Relaxed structures: amorphous Sb36Ge10Te54

A learned potential made each cell by melting and quenching, and DFT then relaxed it at 0 K.

A cell of the glass, with its volume free (10 Ge, 36 Sb and 54 Te atoms), relaxed in r2SCAN+rVV10:
100
Lattice="15.1943 0 0 0 15.1943 0 0 0 15.1943" pbc="T T T"
Te 9.63 0.376 0.028
Te 1.14 0.508 0.045
Sb 1.484 7.846 0.402
Te 9.314 5.035 0.648
Te 4.417 10.821 0.919
Ge 6.14 1.799 1.515
Sb 11.926 6.235 1.519
Te 6.697 14.367 1.528
Sb 11.223 2.115 1.606
Sb 7.028 9.945 1.645
Te 15.087 3.974 1.879
Te 10.474 8.618 2.03
Sb 4.11 13.461 2.148
Te 3.215 6.372 2.483
Te 14.652 7.891 2.512
Sb 12.573 10.574 2.461
Te 0.419 12.202 2.525
Te 10.417 12.45 2.641
Te 13.322 0.471 2.843
Te 3.714 1.717 2.763
Ge 8.708 5.125 3.198
Sb 0.81 5.738 3.842
Sb 3.715 8.977 3.773
Te 6.896 11.427 4.003
Te 9.271 0.539 4.086
Te 7.39 7.234 4.142
Te 7.047 3.303 4.213
Te 11.117 4.56 4.234
Sb 1.095 10.066 4.382
Ge 13.5 2.574 4.704
Ge 9.462 10.807 4.7
Sb 11.575 14.225 4.789
Sb 4.303 15.127 4.857
Te 12.827 10.812 5.294
Sb 1.422 14.735 5.253
Te 0.938 2.398 5.557
Ge 6.486 5.376 5.743
Te 3.01 11.739 5.755
Sb 9.782 2.564 6.071
Sb 10.552 7.154 6.145
Sb 13.289 8.11 6.103
Ge 3.844 8.026 6.332
Te 3.984 5.413 6.451
Sb 7.29 14.085 6.56
Te 12.239 1.226 6.836
Te 9.664 12.595 6.8
Te 4.51 1.997 6.951
Te 6.092 9.076 7.079
Te 14.116 5.07 7.371
Te 7.918 5.002 7.889
Sb 11.322 5.027 7.957
Te 1.938 8.348 8.145
Sb 15.133 12.275 8.07
Te 1.54 14.679 8.066
Te 8.521 0.732 8.314
Sb 15.039 2.383 8.333
Te 9.57 8.817 8.291
Sb 2.555 11.084 8.598
Te 5.763 12.862 8.688
Te 13.649 8.977 8.768
Sb 6.175 2.046 9.205
Sb 7.113 7.387 9.28
Te 2.127 3.676 9.412
Sb 11.616 10.896 9.498
Sb 11.5 6.889 10.135
Ge 5.656 14.862 10.374
Te 4.876 5.387 10.453
Te 13.774 12.631 10.531
Te 13.068 4.445 10.934
Sb 11.228 0.351 10.996
Te 7.331 10.157 11.128
Te 3.133 14.939 11.242
Sb 3.393 8.056 11.28
Te 9.59 13.266 11.353
Te 14.809 1.342 11.514
Ge 2.066 2.183 11.541
Te 9.333 2.355 11.515
Te 9.024 6.196 11.545
Te 0.841 6.877 11.644
Ge 15.126 9.538 11.766
Te 2.359 10.769 11.911
Te 11.523 9.838 12.154
Sb 7.329 14.489 12.507
Sb 11.146 4.169 12.954
Sb 9.004 8.781 12.98
Sb 5.347 5.053 13.169
Sb 6.199 11.856 13.164
Sb 0.11 13.788 13.37
Ge 11.688 0.193 13.639
Sb 2.975 3.379 13.845
Te 4.395 7.61 13.975
Te 12.89 6.696 14.066
Te 5.049 1.435 14.178
Te 13.015 2.374 14.462
Sb 0.279 5.409 14.465
Te 14.483 9.667 14.48
Te 12.847 13.288 14.602
Sb 3.441 14.236 14.633
Te 8.416 11.519 14.854
Sb 1.287 11.598 15.054

A cell of the glass, with its volume free (10 Ge, 36 Sb and 54 Te atoms), relaxed in r2SCAN+rVV10:
100
Lattice="15.1179 0 0 0 15.1179 0 0 0 15.1179" pbc="T T T"
Sb 1.222 6.192 0.359
Te 9.18 4.917 0.625
Te 8.846 0.941 0.703
Sb 13.263 3.071 1.094
Te 12.979 9.526 1.122
Sb 10.323 11.834 1.355
Te 7.5 12.562 1.436
Te 4.088 14.602 1.845
Te 3.112 8.382 1.948
Sb 9.454 8.009 2.237
Te 6.631 7.944 2.317
Te 12.486 13.606 2.339
Sb 2.67 2.304 2.449
Te 5.924 3.531 2.404
Sb 14.571 7.351 2.357
Te 0.906 11.726 2.411
Te 12.389 5.644 2.533
Sb 0.145 0.753 2.566
Te 10.785 2.385 3.431
Ge 13.5 11.192 3.367
Te 1.28 4.807 3.514
Sb 3.829 6.162 3.659
Sb 7.632 1.409 3.754
Sb 5.101 11.31 3.798
Sb 1.891 13.981 3.921
Te 9.354 10.251 4.088
Ge 5.272 0.1 4.159
Sb 2.511 9.956 4.271
Te 9.022 13.91 4.598
Ge 11.611 0.079 4.704
Te 9.177 6.016 4.947
Sb 6.77 9.248 5.015
Te 14.229 1.511 5.09
Te 3.357 1.665 5.134
Sb 11.743 7.466 5.06
Te 14.47 9.095 5.461
Te 5.094 13.185 5.901
Ge 15.086 14.242 5.967
Te 3.689 7.643 6.102
Sb 10.216 3.385 6.223
Te 6.11 4.766 6.374
Te 13.074 5.32 6.448
Sb 0.75 6.729 6.539
Sb 7.527 2.299 6.557
Te 12.881 12.748 6.579
Te 1.773 11.521 7.153
Sb 8.797 14.484 7.331
Te 11.186 0.961 7.601
Te 1.939 3.979 7.633
Sb 8.596 6.862 7.646
Te 10.983 8.511 7.657
Sb 10.022 11.917 7.879
Sb 14.314 10.638 7.953
Te 7.183 10.786 7.973
Te 0.721 0.303 8.227
Ge 4.483 4.052 8.341
Te 4.861 1.518 8.997
Te 9.759 4.655 9.083
Sb 12.375 6.106 9.138
Te 0.322 7.46 9.246
Sb 2.216 13.255 9.384
Te 13.69 3.488 9.571
Sb 13.427 14.408 9.679
Te 6.463 13.822 9.782
Te 4.663 5.963 10.099
Sb 1.079 4.689 10.229
Sb 6.714 9.201 10.34
Te 10.576 12.951 10.41
Te 3.387 10.255 10.586
Te 9.437 8.501 10.722
Te 15.04 12.253 10.728
Te 8.187 0.515 11.052
Te 1.837 1.564 11.279
Ge 5.93 1.895 11.379
Sb 14.101 1.28 11.89
Sb 4.46 12.646 11.984
Sb 6.002 4.504 12.138
Te 12.751 9.761 12.089
Ge 10.273 10.776 12.314
Te 7.062 11.354 12.356
Te 11.071 2.059 12.728
Te 11.928 6.351 13.12
Ge 3.162 9.407 13.072
Sb 9.11 6.825 13.194
Te 0.778 8.215 13.336
Te 4.985 0.554 13.483
Te 5.173 7.762 13.472
Te 3.737 4.562 13.847
Te 10.647 13.104 13.887
Sb 2.441 2.04 14
Te 14.966 4.027 14.039
Te 14.464 14.453 13.985
Ge 14.433 10.577 14.056
Sb 7.889 14.045 14.065
Ge 11.409 4.1 14.439
Te 3.295 11.529 14.539
Sb 9.264 9.301 14.707
Sb 12.104 0.551 15.025
Sb 6.456 9.985 14.981
Sb 7.112 3.037 15.057

A cell of the glass, with its volume free (10 Ge, 36 Sb and 54 Te atoms), relaxed in r2SCAN+rVV10:
100
Lattice="15.1267 0 0 0 15.1267 0 0 0 15.1267" pbc="T T T"
Te 5.079 11.828 0.117
Te 10.506 12.662 0.118
Sb 14.145 4.013 0.728
Sb 6.179 6.059 0.883
Ge 2.483 11.282 0.912
Sb 7.292 10.296 1.119
Te 14.559 14.659 1.101
Te 3.673 0.124 1.183
Te 3.144 8.69 1.259
Te 10.657 9.075 1.436
Te 10.456 1.687 1.636
Sb 8.857 5.488 1.916
Sb 13.351 7.624 1.869
Te 7.725 14.645 2.026
Te 14.417 10.212 2.334
Sb 5.665 2.092 2.537
Sb 5.765 8.332 2.636
Te 4.386 4.684 2.699
Sb 5.226 13.389 2.694
Sb 13.538 2.384 3.111
Te 0.752 6.284 3.098
Sb 1.392 14.955 3.221
Sb 1.35 2.775 3.547
Te 2.387 11.974 3.64
Sb 9.89 11.64 3.749
Te 12.243 13.273 3.655
Te 8.12 3.458 3.757
Sb 1.584 8.929 3.896
Te 12.193 4.739 4.126
Te 8.385 7.754 4.393
Ge 13.688 10.935 4.93
Te 4.715 0.162 5.057
Te 11.374 9.653 5.181
Te 5.201 10.434 5.157
Sb 6.823 5.457 5.479
Te 3.852 7.814 5.574
Te 8.93 13.329 5.796
Te 15.001 14.419 5.821
Sb 10.785 2.967 5.948
Sb 14.793 5.97 5.905
Sb 11.645 14.228 6.231
Sb 2.265 2.603 6.279
Te 14.956 8.78 6.427
Sb 7.579 9.548 6.491
Sb 14.632 1.935 6.868
Ge 9.025 4.791 6.948
Te 2.358 5.444 6.872
Sb 3.831 12.633 6.964
Te 10.903 6.592 7.509
Te 5.535 3.522 7.637
Sb 6.021 0.722 7.661
Te 8.88 1.105 8.014
Ge 11.966 4.206 8.13
Te 12.433 12.223 8.101
Te 6.466 7.55 8.162
Te 6.311 12.518 8.437
Te 2.988 14.91 8.634
Sb 3.544 8.31 8.677
Te 14.408 4.751 8.772
Te 2.375 10.891 8.784
Sb 8.118 3.576 9.245
Te 14.603 1.053 9.697
Sb 12.198 14.496 9.758
Sb 9.31 6.699 10.14
Ge 1.01 13.886 10.113
Te 2.595 3.172 10.288
Te 10.949 3.369 10.426
Te 8.855 9.457 10.378
Te 1.075 7.277 10.763
Sb 4.918 13.27 10.769
Te 6.043 0.768 10.996
Sb 9.148 13.634 11.123
Te 12.922 9.166 11.158
Sb 5.088 6.055 11.267
Sb 11.945 6.116 11.274
Te 4.864 8.967 11.372
Sb 1.182 4.771 12.183
Ge 10.657 9.88 12.184
Te 13.177 13.366 12.16
Sb 3.762 1.791 12.447
Te 7.591 5.555 12.4
Te 7.134 12.167 12.36
Te 1.251 11.005 12.505
Te 2.119 14.625 12.6
Ge 10.821 12.284 12.721
Te 9.21 0.716 12.95
Sb 2.487 8.47 12.971
Te 12.896 2.967 13.607
Te 3.6 5.463 13.621
Sb 14.024 10.057 13.662
Ge 15.061 0.944 13.927
Te 11.124 6.098 13.969
Te 7.403 8.487 14.079
Ge 10.03 8.476 14.149
Te 14.776 7.467 14.479
Ge 6.947 14.941 14.514
Sb 11.562 0.151 14.644
Te 6.455 2.568 14.885
Sb 9.202 3.478 14.941
Te 1.507 2.849 15.043

A cell of the glass, with its volume free (10 Ge, 36 Sb and 54 Te atoms), relaxed in r2SCAN+rVV10:
100
Lattice="15.0924 0 0 0 15.0924 0 0 0 15.0924" pbc="T T T"
Te 11.171 14.596 0.169
Te 7.573 6.291 0.516
Te 1.728 1.448 0.588
Sb 13.842 6.685 0.678
Te 4.827 9.126 0.725
Sb 4.514 0.132 0.762
Te 8.424 2.137 0.886
Ge 1.687 4.074 1.019
Ge 10.561 9.378 1.25
Te 0.741 8.652 1.538
Te 3.88 5.342 1.68
Sb 9.776 4.489 1.806
Te 7.243 13.794 1.916
Te 12.093 11.551 2.041
Te 3.21 12.978 2.003
Te 14.943 4.761 2.823
Te 11.587 7.329 2.898
Sb 9.752 0.673 2.956
Te 4.829 1.746 2.995
Sb 5.625 11.578 2.994
Te 8.746 10.346 3.121
Te 11.756 2.734 3.288
Sb 1.852 6.969 3.586
Sb 13.359 9.601 3.959
Te 6.825 6.72 4.318
Te 0.267 11.768 4.297
Te 0.678 0.959 4.426
Te 3.473 9.468 4.52
Ge 3.555 0.034 4.65
Te 12.12 14.311 4.828
Sb 9.105 8.249 4.929
Te 8.189 1.527 5.164
Te 6.09 13.217 5.227
Sb 9.924 3.75 5.438
Sb 5.503 3.883 5.467
Sb 10.095 12.403 5.642
Te 14.982 7.738 5.748
Ge 1.328 9.998 5.951
Sb 1.018 3.12 6.159
Ge 11.97 10.519 6.285
Sb 14.552 13.923 6.3
Te 3.512 5.654 6.518
Sb 5.335 7.827 6.592
Te 4.507 1.518 6.761
Ge 4.838 11.543 6.92
Sb 11.692 2.174 7.128
Sb 13.638 4.265 7.169
Te 8.121 9.903 7.158
Te 2.634 13.172 7.253
Te 7.464 3.928 7.583
Te 11.039 6.612 7.605
Ge 10.61 9.188 7.941
Te 13.421 11.758 8.096
Te 10.171 13.711 8.205
Sb 1.641 1.49 8.457
Sb 1.292 10.793 8.545
Sb 7.58 14.84 8.482
Sb 7.089 6.496 8.674
Te 14.178 0.399 8.978
Te 3.757 9.169 8.997
Te 6.079 12.485 9.158
Te 14.732 8.268 9.283
Te 10.532 3.037 9.651
Sb 3.819 14.515 9.726
Sb 13.712 3.401 10.094
Te 1.504 3.833 10.091
Ge 10.687 5.716 10.103
Te 4.896 5.243 10.235
Ge 6.279 2.776 10.507
Sb 2.103 7.456 10.583
Te 11.008 9.502 10.579
Te 7.5 9.281 10.886
Sb 9.63 12.374 10.922
Sb 13.755 10.096 11.26
Te 8.123 14.94 11.258
Te 12.951 5.863 11.406
Te 12.167 13.667 11.422
Sb 8.353 6.51 11.538
Te 2.385 12.92 11.478
Sb 0.277 14.863 12.239
Te 4.606 1.271 12.255
Te 8.096 3.507 12.397
Sb 11.186 0.92 12.744
Sb 5.357 6.666 12.686
Te 1.822 9.324 12.663
Sb 1.964 2.185 12.794
Te 5.821 12.129 13.126
Te 13.612 2.147 13.279
Ge 7.18 9.784 13.551
Te 12.929 8.816 13.7
Te 0.663 5.203 13.928
Te 9.591 11.267 13.852
Sb 9.836 7.216 14.034
Sb 6.032 4.298 14.197
Sb 12.745 12.243 14.362
Sb 8.357 13.737 14.392
Te 11.297 4.784 14.488
Sb 2.888 7.27 14.564
Sb 3.505 11.255 14.564
Te 0.197 13.457 14.766

A cell of the glass, with its volume free (10 Ge, 36 Sb and 54 Te atoms), relaxed in r2SCAN+rVV10:
100
Lattice="15.0136 0 0 0 15.0136 0 0 0 15.0136" pbc="T T T"
Te 2.932 7.629 0.101
Sb 5.301 12.497 0.142
Sb 7.442 0.673 0.446
Te 13.709 1.234 0.413
Te 10.415 2.916 0.621
Sb 7.809 8.948 0.804
Te 8.435 11.761 0.811
Te 8.228 4.736 0.954
Sb 0.11 4.412 1.06
Sb 1.312 14.887 1.051
Te 14.467 7.211 1.29
Sb 5.223 6.517 1.433
Te 13.297 10.555 1.546
Te 4.411 3.777 1.581
Sb 11.656 6.727 1.746
Te 5.234 14.693 2.022
Sb 2.226 10.822 2.13
Sb 11.292 12.717 2.061
Sb 5.072 10.093 2.384
Sb 1.989 4.446 3.256
Te 8.064 7.918 3.34
Te 9.186 14.79 3.268
Ge 8.116 12.396 3.394
Te 1.977 1.59 3.514
Te 13.517 13.769 3.586
Te 2.365 13.04 3.841
Te 10.037 4.292 4.072
Sb 4.948 7.732 4.071
Sb 12.529 1.353 4.257
Te 10.125 10.888 4.293
Te 6.587 2.58 4.439
Te 1.924 7.934 4.594
Sb 5.665 12.086 4.55
Te 13.742 10.036 5.137
Sb 11.947 5.986 5.156
Te 14.957 4.454 5.394
Sb 4.886 4.516 5.593
Sb 0.091 1.556 5.773
Sb 12.186 12.413 5.915
Te 6.973 14.448 6.17
Sb 8.634 3.333 6.332
Te 10.909 0.534 6.413
Te 6.873 10.168 6.398
Sb 1.434 11.303 6.519
Te 7.151 5.859 6.581
Te 10.329 7.764 6.571
Sb 1.686 6.304 6.875
Te 3.28 0.85 6.975
Ge 12.66 8.805 7.194
Te 14.772 13.535 7.303
Sb 8.468 12.402 7.362
Te 12.515 4.479 7.553
Ge 4.603 2.94 7.778
Te 3.495 12.169 8.405
Sb 13.037 1.25 8.468
Te 11.418 10.704 8.512
Ge 5.307 14.43 8.482
Sb 14.47 7.307 8.573
Te 6.81 1.978 8.946
Te 4.026 7.903 8.968
Te 0.879 9.705 9.016
Ge 5.659 10.364 9.015
Sb 10.135 4.847 9.182
Sb 1.724 14.89 9.404
Te 8.101 8.547 9.582
Sb 6.233 6.195 9.698
Te 0.49 2.392 9.843
Te 7.146 12.764 9.814
Ge 11.051 2.422 9.899
Te 3.701 4.132 9.916
Te 9.527 0.266 9.971
Sb 13.628 11.71 10.032
Te 12.322 14.344 10.627
Te 11.496 6.62 10.957
Te 4.092 14.906 11.101
Ge 5.334 2.366 11.272
Te 0.249 13.92 11.857
Te 8.395 3.625 12.01
Te 0.547 5.645 12.137
Sb 3.591 8.19 12.069
Te 9.653 11.605 12.07
Te 12.186 2.642 12.247
Sb 12.203 10.261 12.214
Te 5.242 10.586 12.19
Sb 7.874 9.297 12.263
Ge 0.069 1.558 12.646
Te 5.73 6.425 12.575
Te 0.372 9.509 12.971
Sb 9.595 6.229 13.142
Ge 9.875 1.536 13.199
Te 6.441 14.266 13.203
Ge 13.864 7.32 13.458
Te 2.539 1.527 14.123
Sb 13.852 11.746 14.083
Sb 6.449 3.297 14.239
Sb 2.314 4.792 14.229
Sb 11.932 5.004 14.361
Te 11.872 14.314 14.593
Te 2.441 12.285 14.652
Te 10.64 8.57 14.851
